Relaxed surfaces of GaTlF6 (R-3)

Miller indices refer to the conventional cell with roughly a = 5.2 Å, c = 13.9 Å. A slab's termination, or an adsorbate's site, needn't be the most stable one. Unless it was free, the lattice is the bulk crystal's, which may come from another functional.

A (11-26) slab (42 F, 7 Ga and 7 Tl atoms), relaxed in r2SCAN+rVV10:
56
Lattice="7.463 0 0 -3.3647 8.0007 0 0 0 25.5175" pbc="T T F"
F 0.735 1.13 6.989
F 3.058 3.135 7.027
F -1.274 3.363 7.06
F 4.697 5.469 7.331
Tl 0.871 2.937 7.768
Ga 4.582 3.653 7.864
F 1.115 4.972 8.026
F -0.186 7.413 8.037
F 4.83 2.083 8.867
F 2.501 7.104 8.893
Tl 4.579 6.564 9.228
Ga 0.711 6.494 9.263
F 3.893 4.396 9.405
F 0.997 0.588 9.678
F -0.981 5.645 9.701
F -0.015 2.971 9.768
F 2.392 2.52 10.625
F 1.439 5.402 10.624
F 0.478 7.844 10.616
Tl 4.437 1.879 11.015
Ga 0.68 1.829 11.103
F 6.447 1.079 11.338
F 4.218 6.296 11.377
F 5.305 3.779 11.558
F 1.489 0.7 12.357
F 0.441 3.129 12.421
F -0.909 5.941 12.62
Tl 1.101 5.171 12.759
Ga 4.832 5.171 12.759
F 3.11 4.4 12.897
F 1.76 7.212 13.097
F 4.077 1.64 13.16
F 4.359 6.562 13.96
F 5.447 4.045 14.14
F 6.581 1.261 14.179
Ga 4.886 0.512 14.414
Tl 1.129 0.462 14.502
F 1.723 2.497 14.901
F 0.762 4.939 14.894
F -0.191 7.822 14.892
F 2.216 7.37 15.75
F 4.569 1.752 15.84
F 3.182 4.697 15.817
F -1.691 5.946 16.113
Ga 1.49 3.847 16.254
Tl 5.085 3.777 16.29
F -0.3 3.237 16.624
F 0.736 0.258 16.65
F 2.387 2.928 17.48
F 1.086 5.369 17.492
Ga -2.381 6.689 17.653
Tl 1.33 7.404 17.75
F 4.967 4.873 18.186
F 4.831 1.21 18.529
F 3.475 6.978 18.457
F -0.857 7.207 18.491

A (01-15) slab (60 F, 10 Ga and 10 Tl atoms), relaxed in r2SCAN+rVV10 with the first 30 atoms held:
80
Lattice="8.9893 0 0 -2.7934 9.6249 0 0 0 26.2467" pbc="T T F"
F 0.486 1.15 11.005
F -0.911 5.963 11.005
F 4.536 0.491 11.206
F 3.139 5.303 11.206
F 7.734 3.019 11.754
F 6.338 7.831 11.754
Ga 0.609 2.786 11.939
Ga -0.788 7.598 11.939
F 2.473 2.553 12.123
F 1.076 7.365 12.123
F 7.068 0.268 12.671
F 5.671 5.081 12.671
F 0.733 4.421 12.873
F -0.664 9.234 12.873
Tl 3.707 1.076 13.123
Tl 2.31 5.888 13.123
F 5.285 2.543 13.374
F 3.888 7.356 13.374
F 0.346 1.884 13.576
F -1.051 6.696 13.576
F 3.544 4.412 14.124
F 2.148 9.224 14.124
Ga 5.408 4.179 14.308
Ga 4.012 8.991 14.308
F 7.272 3.946 14.492
F 5.876 8.758 14.492
F 2.878 1.661 15.04
F 1.481 6.473 15.04
F 6.929 1.002 15.242
F 5.532 5.814 15.242
F 0.993 3.826 6.279
F -0.009 6.228 7.362
F -0.59 9.295 7.733
F 3.017 7.041 7.926
Tl 0.659 4.086 8.215
Tl 0.941 7.829 8.218
F 5.14 2.63 8.267
F 0.502 1.798 8.36
F 2.877 4.436 8.603
F 2.027 9.568 8.609
F 7.574 4.209 8.906
F 6.165 8.942 9.114
Ga 1.422 0.498 9.215
Ga 3.268 5.996 9.475
F 2.872 1.573 9.579
Ga 4.82 1.574 9.628
F 5.132 5.882 9.577
F 1.327 6.238 9.652
F 6.703 1.199 9.915
F 0.895 3.692 10.339
F -0.506 8.621 10.25
F 3.357 7.716 10.4
Tl 6.468 4.491 10.694
F 4.879 3.052 10.826
Tl 4.871 9.141 10.797
Tl -0.25 2.636 15.45
F -0.259 8.724 15.421
Tl -1.847 7.286 15.553
F 1.264 4.061 15.847
F 3.726 8.084 15.908
F 5.127 3.156 15.996
F 0.712 0.953 16.332
Ga 2.594 0.578 16.618
F 3.294 5.539 16.595
F 4.543 0.578 16.668
F -0.511 5.895 16.669
Ga 1.353 5.781 16.771
Ga 5.992 1.654 17.032
F 7.445 2.835 17.132
F 6.036 7.568 17.34
F 2.594 2.208 17.638
F 1.744 7.34 17.643
F 6.912 0.354 17.887
Tl 3.679 3.948 18.029
Tl 3.961 7.691 18.032
F -0.519 9.147 17.979
F 1.604 4.736 18.321
F 5.211 2.482 18.514
F 4.63 5.549 18.884
F 3.628 7.951 19.968

A (2-1-13) slab (60 F, 10 Ga and 10 Tl atoms), relaxed in r2SCAN+rVV10:
80
Lattice="5.5305 0 0 -0.9901 16.7545 0 0 0 25.833" pbc="T T F"
F 0.709 1.809 6.229
F 0.678 7.913 6.796
F 4.018 16.156 7.272
Ga 0.809 0.631 7.476
F 1.379 16.51 7.516
F 4.045 5.721 7.904
F 1.062 13.97 8.12
Tl 0.188 7.196 8.553
Tl 2.744 15.218 8.845
F 3.168 10.084 8.981
F 0.627 1.383 9.106
F 3.855 13.116 9.089
F 1.711 4.244 9.157
F 2.225 6.809 9.406
Ga 3.282 5.264 9.542
F 4.257 3.631 9.577
F -0.712 15.369 9.603
Ga 0.068 13.609 9.708
F 0.768 11.91 9.784
F 3.48 0.366 9.91
F 0.194 8.918 9.937
F 4.92 6.149 10.179
F 1.628 14.396 10.504
Tl 0.536 3.057 10.595
Tl 2.747 11.166 10.591
F 2.393 2.345 11.394
F 2.871 5.154 11.379
F -0.599 13.504 11.469
F 3.844 8.123 11.649
F 4.582 10.647 11.724
Ga 3.277 0.725 11.768
F 4.916 1.646 11.777
Ga -0.018 9.017 11.8
F 0.628 16.597 11.759
F 0.914 7.373 12.018
F 1.613 9.9 11.993
F 0.244 4.495 12.141
F 3.194 15.861 12.101
F 2.419 12.523 12.184
Tl 2.765 6.744 12.917
Tl -0.495 15.122 12.917
F 3.112 0.966 13.649
F -0.244 8.994 13.692
F 1.347 14.383 13.732
F 3.917 3.589 13.84
F 4.616 6.116 13.815
Ga 0.018 4.472 14.033
F 0.948 2.842 14.109
F 0.614 11.842 14.056
Ga 2.254 12.763 14.065
F 3.912 13.647 14.074
F 1.687 5.365 14.184
F 3.138 11.144 14.439
F -0.391 16.739 14.364
F 2.659 8.335 14.455
Tl 2.783 2.322 15.242
Tl -0.536 10.431 15.238
F 2.912 15.847 15.329
F 0.61 7.34 15.654
F -0.194 4.571 15.896
F 2.051 13.123 15.923
F 4.762 1.579 16.049
Ga 4.472 16.634 16.125
F -0.278 14.874 16.23
Ga 2.248 8.224 16.291
F 1.273 9.857 16.256
F 3.305 6.68 16.427
F 1.676 0.372 16.744
F 3.82 9.244 16.676
F -0.627 12.105 16.727
F 2.362 3.405 16.852
Tl 1.797 15.025 16.988
Tl -0.188 6.293 17.28
F 3.479 16.274 17.713
F 1.485 7.768 17.929
F 3.162 13.733 18.317
Ga 4.722 12.857 18.357
F 0.522 14.088 18.561
F 4.852 5.575 19.037
F 4.822 11.679 19.604

A (0001) slab (36 F, 6 Ga and 6 Tl atoms), relaxed in r2SCAN+rVV10:
48
Lattice="5.0111 0 0 0 8.6794 0 0 0 28.5402" pbc="T T F"
F 1.469 3.39 8.032
F 4.297 1.581 8.123
F 1.969 0.807 8.383
F 3.917 4.184 8.365
F 1.157 6.351 8.616
F 3.84 7.022 8.593
Ga 2.84 2.543 8.679
Tl 0.229 8.551 9.19
Ga 4.739 5.484 9.341
F 3.186 2.731 10.471
F 0.688 4.379 10.509
F 3.42 0.018 10.591
F 0.824 1.429 10.637
F 3.455 5.606 10.712
F 0.663 7.208 10.91
Tl 4.924 2.865 11.899
Tl 2.611 7.252 11.921
F 4.159 1.241 13.11
F 1.748 3.075 13.086
F 1.527 0.014 13.165
F 4.071 4.335 13.195
F 1.781 5.706 13.2
F 4.273 7.247 13.305
Ga 0 0 14.27
Ga 2.506 4.34 14.27
F 0.738 1.432 15.236
F 3.23 2.973 15.34
F 0.94 4.344 15.346
F 0.852 7.439 15.43
F 3.484 8.666 15.375
F 3.263 5.604 15.454
Tl 2.4 1.428 16.619
Tl 0.087 5.814 16.642
F 4.348 1.471 17.63
F 1.556 3.073 17.828
F 4.187 7.25 17.903
F 1.591 8.661 17.949
F 4.323 4.3 18.031
F 1.825 5.948 18.07
Ga 0.272 3.195 19.199
Tl 4.782 0.128 19.35
F 1.171 1.657 19.947
F 3.855 2.329 19.924
Ga 2.171 6.136 19.861
F 1.094 4.496 20.175
F 3.042 7.873 20.158
F 0.714 7.099 20.417
F 3.542 5.29 20.508

A (01-15) slab (96 F, 16 Ga and 16 Tl atoms), relaxed in r2SCAN+rVV10 with the first 46 atoms held:
128
Lattice="8.9893 0 0 -2.7934 9.6249 0 0 0 33.3548" pbc="T T F"
F 5.285 2.543 13.374
F 3.888 7.356 13.374
F 0.346 1.884 13.576
F -1.051 6.696 13.576
F 3.544 4.412 14.124
F 2.148 9.224 14.124
Ga 5.408 4.179 14.308
Ga 4.012 8.991 14.308
F 7.272 3.946 14.492
F 5.876 8.758 14.492
F 2.878 1.661 15.04
F 1.481 6.473 15.04
F 6.929 1.002 15.242
F 5.532 5.814 15.242
Tl -0.483 2.469 15.493
Tl -1.88 7.281 15.493
F 1.095 3.936 15.743
F -0.302 8.748 15.743
F 5.145 3.277 15.945
F 3.749 8.089 15.945
F 0.751 0.992 16.493
F -0.646 5.804 16.493
Ga 2.615 0.759 16.677
Ga 1.218 5.571 16.677
F 4.479 0.526 16.862
F 3.082 5.338 16.862
F 7.677 3.054 17.41
F 6.281 7.866 17.41
F 2.739 2.394 17.612
F 1.342 7.207 17.612
Tl 4.316 3.862 17.862
Tl 2.92 8.674 17.862
F 7.291 0.516 18.113
F 5.894 5.329 18.113
F 0.955 4.669 18.314
F -0.442 9.482 18.314
F 5.55 2.385 18.862
F 4.153 7.197 18.862
Ga 7.414 2.152 19.047
Ga 6.017 6.964 19.047
F 0.289 1.919 19.231
F -1.108 6.731 19.231
F 3.487 4.447 19.779
F 2.09 9.259 19.779
F 7.538 3.787 19.981
F 6.141 8.6 19.981
F 1.022 3.809 6.246
F 0.003 6.145 7.492
F -0.577 9.201 7.752
F 3.001 6.981 8.051
F 5.087 2.583 8.215
Tl 0.662 3.999 8.186
F 0.514 1.729 8.281
Tl 0.937 7.762 8.358
F 2.848 4.377 8.669
F 2.066 9.503 8.651
F 7.582 4.112 8.916
F 6.121 8.882 9.103
Ga 1.388 0.432 9.197
F 2.863 1.5 9.565
Ga 4.798 1.545 9.594
F 5.121 5.799 9.584
Ga 3.263 5.908 9.584
F 1.353 6.189 9.816
F 6.712 1.241 9.865
F -0.496 8.582 10.245
F 0.873 3.625 10.323
F 3.401 7.613 10.548
Tl 6.467 4.431 10.684
F 4.857 3.013 10.8
Tl 4.811 9.184 10.787
F 0.522 1.035 10.913
F -1.061 6.061 10.956
F 4.61 0.472 11.202
F 3.219 5.148 11.318
F 7.739 2.967 11.759
F 6.29 7.922 11.772
Ga 0.59 2.78 11.94
Ga -0.843 7.62 11.944
F 2.429 2.501 12.137
F 1.018 7.397 12.16
F 7.065 0.316 12.707
F 5.736 5.055 12.654
F -0.68 9.268 12.835
F 0.71 4.427 12.867
Tl 3.73 1.08 13.111
Tl 2.288 5.89 13.113
Tl 1.545 0.441 20.242
Tl 0.103 5.25 20.243
F 3.123 1.903 20.487
F 1.72 6.687 20.52
F 5.757 6.014 20.648
F 7.086 1.275 20.7
F 1.404 3.829 21.217
F 0.021 8.558 21.195
Ga 3.243 3.551 21.414
Ga 1.883 8.335 21.41
F 5.083 3.363 21.596
F 3.74 8.033 21.583
F 0.615 1.182 22.037
F -0.776 5.858 22.153
F 4.894 0.27 22.398
F 3.312 5.295 22.442
F 7.965 3.317 22.555
Tl 5.218 6.772 22.567
Tl 6.356 1.899 22.671
F -2.361 8.343 22.807
F 2.961 2.705 23.032
F 1.536 7.373 23.11
F 2.48 0.142 23.539
F 6.111 5.089 23.49
Ga 0.571 0.422 23.77
F 7.702 0.531 23.77
Ga -0.965 4.786 23.761
F 0.97 4.831 23.789
Ga 2.445 5.898 24.157
F 3.908 7.073 24.252
F 5.241 2.218 24.439
F 0.986 1.954 24.686
F -1.026 6.452 24.703
Tl 0.103 8.194 24.997
F 7.735 3.747 25.139
F 3.319 4.602 25.074
Tl 3.172 2.332 25.169
F -1.961 8.974 25.304
F 1.617 6.754 25.603
F 3.83 0.185 25.863
F 2.812 2.521 27.108
